Relaxed structures: Pd2InO4

One point defect at a time was put into Pd2InO4: Pd vacancy; In vacancy; H interstitial. The perfect cell has 28 atoms. Its lattice was held, and the atoms relaxed.

Pd2InO4 (I41/a), relaxed in r2SCAN:
{"group": "I4_1/a", "origin": 2, "cell": {"a": 5.639, "c": 9.985}, "sites": [["In", "4b", 0, 0.25, 0.625], ["O", "16f", 0.1689, 0.0654, 0.8269], ["Pd", "8c", 0, 0, 0]]}

Pd2InO4 (I41/a), relaxed in PBEsol:
{"group": "I4_1/a", "origin": 2, "cell": {"a": 5.631, "c": 9.929}, "sites": [["In", "4b", 0, 0.25, 0.625], ["O", "16f", 0.168, 0.0642, 0.8268], ["Pd", "8c", 0, 0, 0]]}

A neutral Pd vacancy in Pd2InO4 (I41/a), 28-atom cell, relaxed in r2SCAN:
27
Lattice="-2.8197 2.8197 4.9923 2.8197 -2.8197 4.9923 5.6395 5.6395 0" pbc="T T T"
In 2.766 2.757 0.112
O 1.847 1.898 1.972
O 3.862 3.763 2.04
In 2.769 -0.009 2.474
O 6.564 4.572 3.007
O 4.6 6.672 3.138
Pd -1.41 2.82 3.744
Pd 1.452 2.818 3.653
Pd 4.23 2.82 3.744
Pd 7.008 2.822 3.836
O 3.859 -1.033 4.351
O 1.896 1.067 4.481
O 3.81 4.571 4.555
O 1.795 6.669 4.573
In 0.051 0.009 5.015
O 4.598 1.876 5.449
O 1.082 3.74 5.407
O -1.072 1.909 5.519
O 6.612 3.742 5.517
Pd 2.841 1.465 6.223
Pd 2.82 4.23 6.24
Pd 2.798 6.994 6.258
O 1.072 0.911 6.962
O 4.557 4.72 7.073
In 5.693 2.883 7.376
O 3.845 1.79 7.907
O 1.83 3.889 7.926

A neutral Pd vacancy in Pd2InO4 (I41/a), 28-atom cell, relaxed in PBEsol:
27
Lattice="-2.8157 2.8157 4.9645 2.8157 -2.8157 4.9645 5.6314 5.6314 0" pbc="T T T"
In 2.76 2.751 0.098
O 1.849 1.895 1.968
O 3.864 3.752 2.025
In 2.777 -0.011 2.467
O 6.551 4.561 2.984
O -1.025 1.031 3.123
Pd 1.451 2.811 3.638
Pd -1.408 2.816 3.723
Pd 4.224 2.816 3.723
Pd 6.996 2.82 3.809
O 3.841 -1.031 4.324
O 1.896 1.071 4.463
O 3.788 4.558 4.523
O 1.797 6.67 4.542
In 0.039 0.011 4.979
O 4.583 1.879 5.421
O 1.085 3.728 5.38
O -1.082 1.919 5.489
O 6.599 3.736 5.479
Pd 2.838 1.458 6.191
Pd 2.816 4.224 6.206
Pd 2.794 6.989 6.22
O 1.082 0.897 6.922
O 4.547 4.72 7.031
In 5.687 2.881 7.348
O 3.835 1.777 7.869
O 1.844 3.889 7.889

A neutral In vacancy in Pd2InO4 (I41/a), 28-atom cell, relaxed in r2SCAN:
{"group": "C2", "cell": {"a": 7.975, "b": 9.985, "c": 7.975, "beta": 90.0}, "sites": [["In", "2b", 0, 0.498, 0.5], ["In", "4c", 0.2462, 0.2484, 0.7445], ["O", "4c", 0.004, 0.7935, 0.8115], ["O", "4c", 0.0165, 0.2961, 0.3215], ["O", "4c", 0.0727, 0.5467, 0.2438], ["O", "4c", 0.0819, 0.0524, 0.7175], ["O", "4c", 0.1739, 0.6992, 0.5166], ["O", "4c", 0.1932, 0.2116, 0.0042], ["O", "4c", 0.219, 0.4545, 0.9196], ["O", "4c", 0.2439, 0.9475, 0.4263], ["Pd", "4c", 0.1216, 0.6277, 0.8756], ["Pd", "4c", 0.1237, 0.8749, 0.6256], ["Pd", "4c", 0.1266, 0.1214, 0.3703], ["Pd", "4c", 0.1303, 0.3771, 0.1218]]}

A neutral In vacancy in Pd2InO4 (I41/a), 28-atom cell, relaxed in PBEsol:
{"group": "C2", "cell": {"a": 7.964, "b": 9.929, "c": 7.964, "beta": 90.0}, "sites": [["In", "2b", 0, 0.498, 0.5], ["In", "4c", 0.2477, 0.2489, 0.7459], ["O", "4c", 0.0068, 0.7931, 0.8126], ["O", "4c", 0.0157, 0.2968, 0.321], ["O", "4c", 0.072, 0.5466, 0.2425], ["O", "4c", 0.0809, 0.0521, 0.7194], ["O", "4c", 0.1752, 0.6999, 0.5167], ["O", "4c", 0.1917, 0.2106, 0.0056], ["O", "4c", 0.2206, 0.4534, 0.9203], ["O", "4c", 0.2419, 0.9487, 0.4271], ["Pd", "4c", 0.1233, 0.6267, 0.8749], ["Pd", "4c", 0.1242, 0.8752, 0.6262], ["Pd", "4c", 0.1249, 0.1222, 0.3718], ["Pd", "4c", 0.1295, 0.3768, 0.1216]]}

A neutral H interstitial in Pd2InO4 (I41/a), 28-atom cell, relaxed in r2SCAN:
29
Lattice="-2.8197 2.8197 4.9923 2.8197 -2.8197 4.9923 5.6395 5.6395 0" pbc="T T T"
In 2.861 2.856 0.037
O 1.779 1.917 2.044
O 3.892 3.809 1.998
In 2.847 0.119 2.547
O 6.665 4.61 2.942
O -0.967 1.063 2.971
Pd 4.225 2.835 3.736
Pd 7.085 2.833 3.765
Pd 1.425 2.852 3.779
Pd -1.335 2.814 3.867
O 1.871 1.051 4.53
O 3.731 4.606 4.486
O 1.894 6.691 4.51
O 3.835 -1.023 4.577
In 5.625 5.583 4.621
O -0.944 1.784 5.504
O 4.576 1.893 5.478
O 1.074 3.801 5.522
O 6.681 3.821 5.466
Pd 2.831 -1.379 6.249
Pd 2.869 7.044 6.221
Pd 2.835 1.417 6.254
Pd 2.865 4.268 6.257
H 0.36 0.37 6.85
O 4.681 4.754 7.011
O 1.046 1.002 7.168
In 5.625 2.841 7.442
O 3.785 1.796 7.977
O 1.924 3.875 7.992

A neutral H interstitial in Pd2InO4 (I41/a), 28-atom cell, relaxed in PBEsol:
29
Lattice="-2.8157 2.8157 4.9645 2.8157 -2.8157 4.9645 5.6314 5.6314 0" pbc="T T T"
In 2.858 2.853 0.037
O 1.771 1.92 2.031
O 3.895 3.8 1.986
In 2.849 0.117 2.526
O 6.655 4.597 2.926
O -0.964 1.071 2.954
Pd 4.221 2.832 3.716
Pd 7.078 2.832 3.745
Pd -1.335 2.814 3.845
Pd 1.423 2.847 3.759
O 3.824 -1.024 4.548
O 1.872 1.055 4.503
O 3.721 4.596 4.459
O 1.898 6.69 4.482
In 5.616 5.578 4.597
O 4.558 1.894 5.45
O 6.678 3.809 5.438
O -0.946 1.793 5.479
O 1.085 3.792 5.494
Pd 2.827 -1.376 6.214
Pd 2.822 1.409 6.221
Pd 2.867 4.266 6.222
Pd 2.868 7.038 6.186
H 0.335 0.335 6.816
O 4.68 4.762 6.968
O 1.044 0.985 7.123
In 5.614 2.835 7.402
O 3.771 1.787 7.936
O 1.933 3.879 7.949
